Relaxed structures from a DFT study of the ligand transfer O* + NbF5 → O-NbF4* + F*, which hands F to a top Hf atom (originally bonded to 5 O) on bare amorphous HfO2

They can include metastable forms and reference structures, such as a clean host or a free molecule. Learned potentials proposed many of the starting structures, and made any amorphous part.

A slab (F5H6Hf28NbO59), relaxed in r2SCAN+rVV10 with the first 49 atoms held:
99
Lattice="11.0452 0 0 -0.3012 10.8186 0 0 0 27.5" pbc="T T F"
H 3.936 6.808 6
O 4.147 7.473 6.655
H 0.503 1.544 7.021
H 2.618 3.776 7.005
O 1.034 0.885 7.479
O 1.971 3.436 7.627
H 6.892 8.544 7.691
O 1.544 9.102 7.869
O 9.528 8.735 8.066
Hf 3.057 7.979 8.209
H 4.377 10.627 8.22
O 2.018 6.307 8.3
O 4.565 9.685 8.312
O 6.901 8.257 8.61
Hf -0.088 9.996 8.559
O 10.165 4.413 8.75
Hf 2.333 1.742 8.914
O 4.261 1.958 8.916
Hf 1.026 4.792 8.981
H 6.879 6.044 8.958
O 9.872 0.572 9.287
O 6.962 5.309 9.578
O 7.571 2.533 9.751
Hf 8.725 8.243 9.782
O 1.72 0.124 9.932
Hf 5.617 9.168 10.042
O 1.548 3.061 10.13
Hf 8.717 4.309 10.109
O 3.958 7.954 10.117
Hf 5.618 2.347 10.356
O 9.403 6.454 10.389
O 10.53 9.066 10.431
O 5.564 0.263 10.567
Hf 8.797 1.012 10.78
O 7.66 9.826 10.836
O 0.983 5.385 10.872
O 5.046 4.194 10.951
O 6.887 7.56 10.973
O 9.74 2.813 11.215
Hf 6.206 5.764 11.69
O 1.466 8.172 11.661
Hf 0.733 10.249 11.7
Hf -0.152 6.857 11.828
Hf 0.517 3.438 11.92
O 7.726 4.499 11.956
O 4.279 2.079 12.061
O 6.846 1.814 12.203
Hf 3.387 7.977 12.179
O 5.192 9.052 12.168
O 9.936 0.193 12.285
O 4.174 6.131 12.33
O 0.996 1.487 12.367
O 2.818 10.21 12.516
Hf 5.169 0.309 12.638
O 10.342 5.084 12.642
Hf 3.998 3.961 12.743
Hf 7.381 8.714 12.758
O 9.423 8.084 12.859
O 2.029 4.129 13.15
O 6.763 6.888 13.423
O 6.681 10.443 13.586
Hf 7.437 3.106 13.654
O 5.754 4.41 13.662
O 0.442 9.9 13.713
Hf 10.738 1.04 14.02
O -0.074 3.119 14.149
O 0.484 6.889 14.066
O 2.958 8.119 14.187
O 8.745 1.66 14.414
O 4.458 0.259 14.523
O 3.792 2.902 14.547
Hf 10.388 5.166 14.637
O 8.39 4.698 14.694
Hf 2.312 10.112 14.662
Hf 10.212 8.553 14.806
O 7.938 8.668 14.934
Hf 1.904 3.261 15.007
O 1.545 1.234 15.088
O 6.277 2.414 15.202
Hf 7.545 6.496 15.221
Hf 7.651 10.778 15.286
O 3.417 5.258 15.424
O 9.677 10.452 15.429
Hf 2.108 6.764 15.567
O 9.538 6.786 15.682
Hf 5.068 4.135 15.793
O 0.927 4.878 15.823
O 1.095 8.845 15.897
Hf 4.94 1.054 16.301
O 6.26 5.654 16.356
O 6.616 0.119 16.699
F 3.411 7.909 16.731
O 3.034 10.433 16.666
O 4.478 2.793 17.126
F 1.364 6.971 17.45
Nb 1.987 9.149 17.792
F 0.172 9.151 18.243
F 2.016 10.642 18.919
F 2.86 8.26 19.157

A slab (F5H6Hf28NbO59), relaxed in r2SCAN+rVV10 with the first 49 atoms held:
99
Lattice="11.0452 0 0 -0.3012 10.8186 0 0 0 27.5" pbc="T T F"
H 3.936 6.808 6
O 4.147 7.473 6.655
H 0.503 1.544 7.021
H 2.618 3.776 7.005
O 1.034 0.885 7.479
O 1.971 3.436 7.627
H 6.892 8.544 7.691
O 1.544 9.102 7.869
O 9.528 8.735 8.066
Hf 3.057 7.979 8.209
H 4.377 10.627 8.22
O 2.018 6.307 8.3
O 4.565 9.685 8.312
O 6.901 8.257 8.61
Hf -0.088 9.996 8.559
O 10.165 4.413 8.75
Hf 2.333 1.742 8.914
O 4.261 1.958 8.916
Hf 1.026 4.792 8.981
H 6.879 6.044 8.958
O 9.872 0.572 9.287
O 6.962 5.309 9.578
O 7.571 2.533 9.751
Hf 8.725 8.243 9.782
O 1.72 0.124 9.932
Hf 5.617 9.168 10.042
O 1.548 3.061 10.13
Hf 8.717 4.309 10.109
O 3.958 7.954 10.117
Hf 5.618 2.347 10.356
O 9.403 6.454 10.389
O 10.53 9.066 10.431
O 5.564 0.263 10.567
Hf 8.797 1.012 10.78
O 7.66 9.826 10.836
O 0.983 5.385 10.872
O 5.046 4.194 10.951
O 6.887 7.56 10.973
O 9.74 2.813 11.215
Hf 6.206 5.764 11.69
O 1.466 8.172 11.661
Hf 0.733 10.249 11.7
Hf -0.152 6.857 11.828
Hf 0.517 3.438 11.92
O 7.726 4.499 11.956
O 4.279 2.079 12.061
O 6.846 1.814 12.203
Hf 3.387 7.977 12.179
O 5.192 9.052 12.168
O 9.968 0.195 12.28
O 4.155 6.139 12.322
O 1.014 1.501 12.381
O 10.309 5.05 12.61
O 2.82 10.197 12.583
Hf 5.152 0.308 12.673
Hf 3.976 3.967 12.721
O 9.421 8.084 12.823
Hf 7.383 8.711 12.75
O 2.005 4.161 13.164
O 6.759 6.888 13.424
Hf 7.426 3.116 13.644
O 5.738 4.428 13.626
O 6.681 10.446 13.563
O 0.469 9.921 13.718
O 0.485 6.835 13.942
Hf 10.776 1.056 14.026
O -0.043 3.132 14.213
O 3.047 8.104 14.248
O 8.773 1.68 14.372
O 3.783 2.928 14.502
O 4.464 0.282 14.589
Hf 10.36 5.143 14.6
O 8.372 4.711 14.687
Hf 2.286 10.12 14.728
Hf 10.247 8.55 14.789
O 7.947 8.67 14.921
Hf 1.939 3.328 15.041
O 1.596 1.24 15.119
O 6.275 2.475 15.212
Hf 7.54 6.528 15.225
Hf 7.713 10.779 15.233
O 3.368 5.252 15.399
Hf 2.031 6.818 15.436
O 9.724 10.458 15.418
O 9.552 6.777 15.647
Hf 5.054 4.17 15.753
O 0.989 8.599 15.823
O 0.903 4.988 15.85
O 6.254 5.662 16.346
Hf 5.043 1.091 16.39
O 6.804 0.258 16.679
O 3.145 10.31 16.656
F 5.153 8.454 16.982
O 4.429 2.84 17.086
F 2.919 7.42 17.242
Nb 3.752 9.162 18.041
F 4.849 0.159 18.413
F 2.15 9.086 18.976
F 4.713 8.775 19.59

A slab (F5H6Hf28NbO59), relaxed in r2SCAN+rVV10 with the first 49 atoms held:
99
Lattice="11.0452 0 0 -0.3012 10.8186 0 0 0 27.5" pbc="T T F"
H 3.936 6.808 6
O 4.147 7.473 6.655
H 0.503 1.544 7.021
H 2.618 3.776 7.005
O 1.034 0.885 7.479
O 1.971 3.436 7.627
H 6.892 8.544 7.691
O 1.544 9.102 7.869
O 9.528 8.735 8.066
Hf 3.057 7.979 8.209
H 4.377 10.627 8.22
O 2.018 6.307 8.3
O 4.565 9.685 8.312
O 6.901 8.257 8.61
Hf -0.088 9.996 8.559
O 10.165 4.413 8.75
Hf 2.333 1.742 8.914
O 4.261 1.958 8.916
Hf 1.026 4.792 8.981
H 6.879 6.044 8.958
O 9.872 0.572 9.287
O 6.962 5.309 9.578
O 7.571 2.533 9.751
Hf 8.725 8.243 9.782
O 1.72 0.124 9.932
Hf 5.617 9.168 10.042
O 1.548 3.061 10.13
Hf 8.717 4.309 10.109
O 3.958 7.954 10.117
Hf 5.618 2.347 10.356
O 9.403 6.454 10.389
O 10.53 9.066 10.431
O 5.564 0.263 10.567
Hf 8.797 1.012 10.78
O 7.66 9.826 10.836
O 0.983 5.385 10.872
O 5.046 4.194 10.951
O 6.887 7.56 10.973
O 9.74 2.813 11.215
Hf 6.206 5.764 11.69
O 1.466 8.172 11.661
Hf 0.733 10.249 11.7
Hf -0.152 6.857 11.828
Hf 0.517 3.438 11.92
O 7.726 4.499 11.956
O 4.279 2.079 12.061
O 6.846 1.814 12.203
Hf 3.387 7.977 12.179
O 5.192 9.052 12.168
O 9.941 0.189 12.285
O 4.171 6.132 12.332
O 0.994 1.489 12.364
O 2.819 10.212 12.525
Hf 5.162 0.309 12.639
O 10.337 5.081 12.637
Hf 3.996 3.963 12.74
O 9.419 8.083 12.847
Hf 7.372 8.715 12.757
O 2.026 4.137 13.153
O 6.758 6.887 13.424
O 6.678 10.445 13.583
Hf 7.436 3.102 13.653
O 5.753 4.409 13.656
O 0.448 9.897 13.721
Hf 10.743 1.04 14.021
O 0.479 6.886 14.051
O -0.07 3.123 14.158
O 2.95 8.116 14.196
O 8.753 1.663 14.41
O 4.463 0.263 14.525
O 3.79 2.904 14.536
Hf 10.384 5.164 14.631
O 8.389 4.7 14.693
Hf 2.31 10.135 14.692
Hf 10.198 8.551 14.781
O 7.937 8.667 14.924
Hf 1.909 3.271 15.011
O 1.554 1.239 15.069
O 6.285 2.41 15.199
Hf 7.538 6.49 15.22
Hf 7.651 10.784 15.281
O 3.414 5.243 15.427
O 9.675 10.446 15.423
Hf 2.115 6.754 15.543
O 9.535 6.788 15.679
Hf 5.075 4.102 15.789
O 0.924 4.897 15.827
O 1.069 8.801 15.928
Hf 4.926 1.004 16.332
O 6.255 5.638 16.35
O 6.63 0.1 16.703
F 3.413 7.87 16.744
O 3.04 10.465 16.659
O 4.472 2.768 17.122
F 1.403 6.995 17.494
Nb 1.967 9.079 17.791
F 0.816 10.544 17.913
F 3.457 9.282 18.891
F 1.077 8.574 19.346

A slab (F5H6Hf28NbO59), relaxed in r2SCAN+rVV10 with the first 49 atoms held:
99
Lattice="11.0452 0 0 -0.3012 10.8186 0 0 0 27.5" pbc="T T F"
H 3.936 6.808 6
O 4.147 7.473 6.655
H 0.503 1.544 7.021
H 2.618 3.776 7.005
O 1.034 0.885 7.479
O 1.971 3.436 7.627
H 6.892 8.544 7.691
O 1.544 9.102 7.869
O 9.528 8.735 8.066
Hf 3.057 7.979 8.209
H 4.377 10.627 8.22
O 2.018 6.307 8.3
O 4.565 9.685 8.312
O 6.901 8.257 8.61
Hf -0.088 9.996 8.559
O 10.165 4.413 8.75
Hf 2.333 1.742 8.914
O 4.261 1.958 8.916
Hf 1.026 4.792 8.981
H 6.879 6.044 8.958
O 9.872 0.572 9.287
O 6.962 5.309 9.578
O 7.571 2.533 9.751
Hf 8.725 8.243 9.782
O 1.72 0.124 9.932
Hf 5.617 9.168 10.042
O 1.548 3.061 10.13
Hf 8.717 4.309 10.109
O 3.958 7.954 10.117
Hf 5.618 2.347 10.356
O 9.403 6.454 10.389
O 10.53 9.066 10.431
O 5.564 0.263 10.567
Hf 8.797 1.012 10.78
O 7.66 9.826 10.836
O 0.983 5.385 10.872
O 5.046 4.194 10.951
O 6.887 7.56 10.973
O 9.74 2.813 11.215
Hf 6.206 5.764 11.69
O 1.466 8.172 11.661
Hf 0.733 10.249 11.7
Hf -0.152 6.857 11.828
Hf 0.517 3.438 11.92
O 7.726 4.499 11.956
O 4.279 2.079 12.061
O 6.846 1.814 12.203
Hf 3.387 7.977 12.179
O 5.192 9.052 12.168
O 9.96 0.188 12.266
O 0.989 1.505 12.359
O 4.169 6.12 12.373
O 2.842 10.181 12.546
Hf 5.126 0.287 12.641
O 10.308 5.035 12.602
Hf 3.958 3.947 12.719
Hf 7.361 8.715 12.745
O 9.363 8.102 12.768
O 2.019 4.137 13.174
O 6.747 6.871 13.414
Hf 7.486 3.097 13.604
O 6.658 10.456 13.562
O 5.747 4.357 13.681
O 0.455 9.911 13.725
O 0.377 6.928 13.895
Hf 10.763 1.042 14.007
O 8.787 1.684 14.331
O -0.046 3.14 14.296
O 3.014 8.1 14.277
O 4.452 0.368 14.534
O 3.776 3.069 14.612
Hf 10.403 5.185 14.576
O 8.395 4.707 14.67
Hf 10.162 8.568 14.727
Hf 2.306 10.19 14.833
O 7.918 8.675 14.892
O 1.586 1.205 15.021
Hf 7.944 0 15.238
O 6.412 2.323 15.247
Hf 1.883 3.251 15.195
Hf 7.545 6.496 15.198
O 9.648 10.475 15.394
O 9.533 6.783 15.643
Hf 1.942 7.042 15.598
O 1.049 5.133 15.701
Hf 5.256 3.945 15.765
O 0.86 8.63 15.889
O 6.23 5.61 16.281
Hf 4.953 0.786 16.429
O 3.455 4.658 16.568
O 3.108 10.452 16.648
O 6.36 10.708 16.699
F 1.826 2.783 17.203
F 2.991 7.254 17.164
O 4.71 2.618 17.319
Nb 3.322 3.838 18.294
F 1.877 4.818 18.925
F 4.651 4.75 19.192
F 3.122 2.361 19.422

A slab (F5H6Hf28NbO59), relaxed in r2SCAN+rVV10 with the first 49 atoms held:
99
Lattice="11.0452 0 0 -0.3012 10.8186 0 0 0 27.5" pbc="T T F"
H 3.936 6.808 6
O 4.147 7.473 6.655
H 0.503 1.544 7.021
H 2.618 3.776 7.005
O 1.034 0.885 7.479
O 1.971 3.436 7.627
H 6.892 8.544 7.691
O 1.544 9.102 7.869
O 9.528 8.735 8.066
Hf 3.057 7.979 8.209
H 4.377 10.627 8.22
O 2.018 6.307 8.3
O 4.565 9.685 8.312
O 6.901 8.257 8.61
Hf -0.088 9.996 8.559
O 10.165 4.413 8.75
Hf 2.333 1.742 8.914
O 4.261 1.958 8.916
Hf 1.026 4.792 8.981
H 6.879 6.044 8.958
O 9.872 0.572 9.287
O 6.962 5.309 9.578
O 7.571 2.533 9.751
Hf 8.725 8.243 9.782
O 1.72 0.124 9.932
Hf 5.617 9.168 10.042
O 1.548 3.061 10.13
Hf 8.717 4.309 10.109
O 3.958 7.954 10.117
Hf 5.618 2.347 10.356
O 9.403 6.454 10.389
O 10.53 9.066 10.431
O 5.564 0.263 10.567
Hf 8.797 1.012 10.78
O 7.66 9.826 10.836
O 0.983 5.385 10.872
O 5.046 4.194 10.951
O 6.887 7.56 10.973
O 9.74 2.813 11.215
Hf 6.206 5.764 11.69
O 1.466 8.172 11.661
Hf 0.733 10.249 11.7
Hf -0.152 6.857 11.828
Hf 0.517 3.438 11.92
O 7.726 4.499 11.956
O 4.279 2.079 12.061
O 6.846 1.814 12.203
Hf 3.387 7.977 12.179
O 5.192 9.052 12.168
O 9.898 0.211 12.33
O 4.179 6.146 12.273
O 0.962 1.483 12.394
O 2.796 10.183 12.53
Hf 5.128 0.297 12.619
O 10.33 5.03 12.629
Hf 3.949 3.989 12.716
Hf 7.39 8.715 12.743
O 9.413 8.093 12.824
O 1.996 4.027 13.178
O 6.781 6.885 13.423
Hf 7.423 3.157 13.65
O 5.753 4.436 13.624
O 6.666 10.444 13.569
O 0.46 9.941 13.728
O 0.461 6.849 13.927
Hf 10.745 1.059 14.059
O 3.079 8.153 14.233
O -0.058 3.102 14.331
O 8.667 1.667 14.444
O 3.881 2.837 14.427
O 4.397 0.315 14.478
Hf 10.429 5.129 14.62
O 8.405 4.723 14.674
Hf 2.299 10.061 14.742
Hf 10.269 8.555 14.792
O 3.447 5.374 14.877
O 7.935 8.673 14.932
Hf 2.041 3.256 15.147
O 1.645 1.214 15.158
Hf 7.591 6.551 15.219
Hf 7.618 10.752 15.257
O 6.247 2.677 15.42
O 9.665 10.457 15.426
Hf 2.093 6.819 15.46
Hf 4.972 4.426 15.656
O 9.588 6.78 15.666
O 1.031 4.99 15.827
O 1.024 8.624 15.804
Hf 4.736 1.475 16.07
O 6.261 5.745 16.348
O 6.367 0.1 16.474
O 3.385 10.288 16.625
O 3.704 3.186 16.735
F 5.515 8.331 16.923
F 2.952 7.018 17.16
Nb 4.791 9.807 17.806
F 4.793 1.031 18.15
F 6.198 10.082 19.023
F 3.742 9.073 19.135

A slab (F5H6Hf28NbO59), relaxed in r2SCAN+rVV10 with the first 49 atoms held:
99
Lattice="11.0452 0 0 -0.3012 10.8186 0 0 0 27.5" pbc="T T F"
H 3.936 6.808 6
O 4.147 7.473 6.655
H 0.503 1.544 7.021
H 2.618 3.776 7.005
O 1.034 0.885 7.479
O 1.971 3.436 7.627
H 6.892 8.544 7.691
O 1.544 9.102 7.869
O 9.528 8.735 8.066
Hf 3.057 7.979 8.209
H 4.377 10.627 8.22
O 2.018 6.307 8.3
O 4.565 9.685 8.312
O 6.901 8.257 8.61
Hf -0.088 9.996 8.559
O 10.165 4.413 8.75
Hf 2.333 1.742 8.914
O 4.261 1.958 8.916
Hf 1.026 4.792 8.981
H 6.879 6.044 8.958
O 9.872 0.572 9.287
O 6.962 5.309 9.578
O 7.571 2.533 9.751
Hf 8.725 8.243 9.782
O 1.72 0.124 9.932
Hf 5.617 9.168 10.042
O 1.548 3.061 10.13
Hf 8.717 4.309 10.109
O 3.958 7.954 10.117
Hf 5.618 2.347 10.356
O 9.403 6.454 10.389
O 10.53 9.066 10.431
O 5.564 0.263 10.567
Hf 8.797 1.012 10.78
O 7.66 9.826 10.836
O 0.983 5.385 10.872
O 5.046 4.194 10.951
O 6.887 7.56 10.973
O 9.74 2.813 11.215
Hf 6.206 5.764 11.69
O 1.466 8.172 11.661
Hf 0.733 10.249 11.7
Hf -0.152 6.857 11.828
Hf 0.517 3.438 11.92
O 7.726 4.499 11.956
O 4.279 2.079 12.061
O 6.846 1.814 12.203
Hf 3.387 7.977 12.179
O 5.192 9.052 12.168
O 9.96 0.188 12.265
O 0.988 1.505 12.358
O 4.17 6.121 12.376
O 2.842 10.181 12.546
Hf 5.125 0.287 12.641
O 10.308 5.035 12.602
Hf 3.958 3.947 12.719
Hf 7.361 8.715 12.745
O 9.363 8.103 12.768
O 2.02 4.137 13.174
O 6.746 6.872 13.414
Hf 7.486 3.097 13.604
O 6.658 10.456 13.562
O 5.747 4.359 13.681
O 0.455 9.912 13.726
O 0.378 6.927 13.895
Hf 10.763 1.042 14.007
O 8.787 1.684 14.33
O -0.047 3.14 14.295
O 3.014 8.099 14.278
O 4.452 0.368 14.534
O 3.777 3.068 14.611
Hf 10.403 5.185 14.577
O 8.395 4.707 14.672
Hf 10.162 8.569 14.727
Hf 2.307 10.189 14.834
O 7.917 8.676 14.892
O 1.586 1.205 15.021
Hf 7.944 0 15.238
O 6.413 2.325 15.249
Hf 1.884 3.251 15.194
Hf 7.545 6.497 15.196
O 9.648 10.475 15.394
O 9.533 6.784 15.642
Hf 1.942 7.041 15.6
O 1.048 5.133 15.701
Hf 5.256 3.948 15.764
O 0.861 8.63 15.889
O 6.23 5.613 16.28
Hf 4.952 0.79 16.428
O 3.451 4.658 16.564
O 3.107 10.457 16.649
O 6.359 10.71 16.699
F 1.823 2.779 17.199
F 2.989 7.254 17.167
O 4.708 2.622 17.319
Nb 3.314 3.839 18.291
F 1.863 4.816 18.913
F 4.628 4.751 19.208
F 3.112 2.365 19.424
